Relaxed structures from a DFT study of Sc7Cl10 (C2/m)

They can include metastable forms and reference structures, such as a clean host or a free molecule. Learned potentials proposed many of the starting structures, and made any amorphous part.

A crystal (Sc7Cl10), relaxed in rev-vdW-DF2:
{"group": "C2/m", "cell": {"a": 18.574, "b": 3.534, "c": 12.179, "beta": 91.02}, "sites": [["Cl", "4i", 0.0519, 0.5, 0.1241], ["Cl", "4i", 0.0845, 0.5, 0.6015], ["Cl", "4i", 0.0969, 0, 0.3614], ["Cl", "4i", 0.1146, 0, 0.887], ["Cl", "4i", 0.2133, 0, 0.1428], ["Sc", "2a", 0, 0, 0], ["Sc", "4i", 0.1699, 0.5, 0.7549], ["Sc", "4i", 0.1849, 0, 0.5325], ["Sc", "4i", 0.1862, 0.5, 0.2955]]}
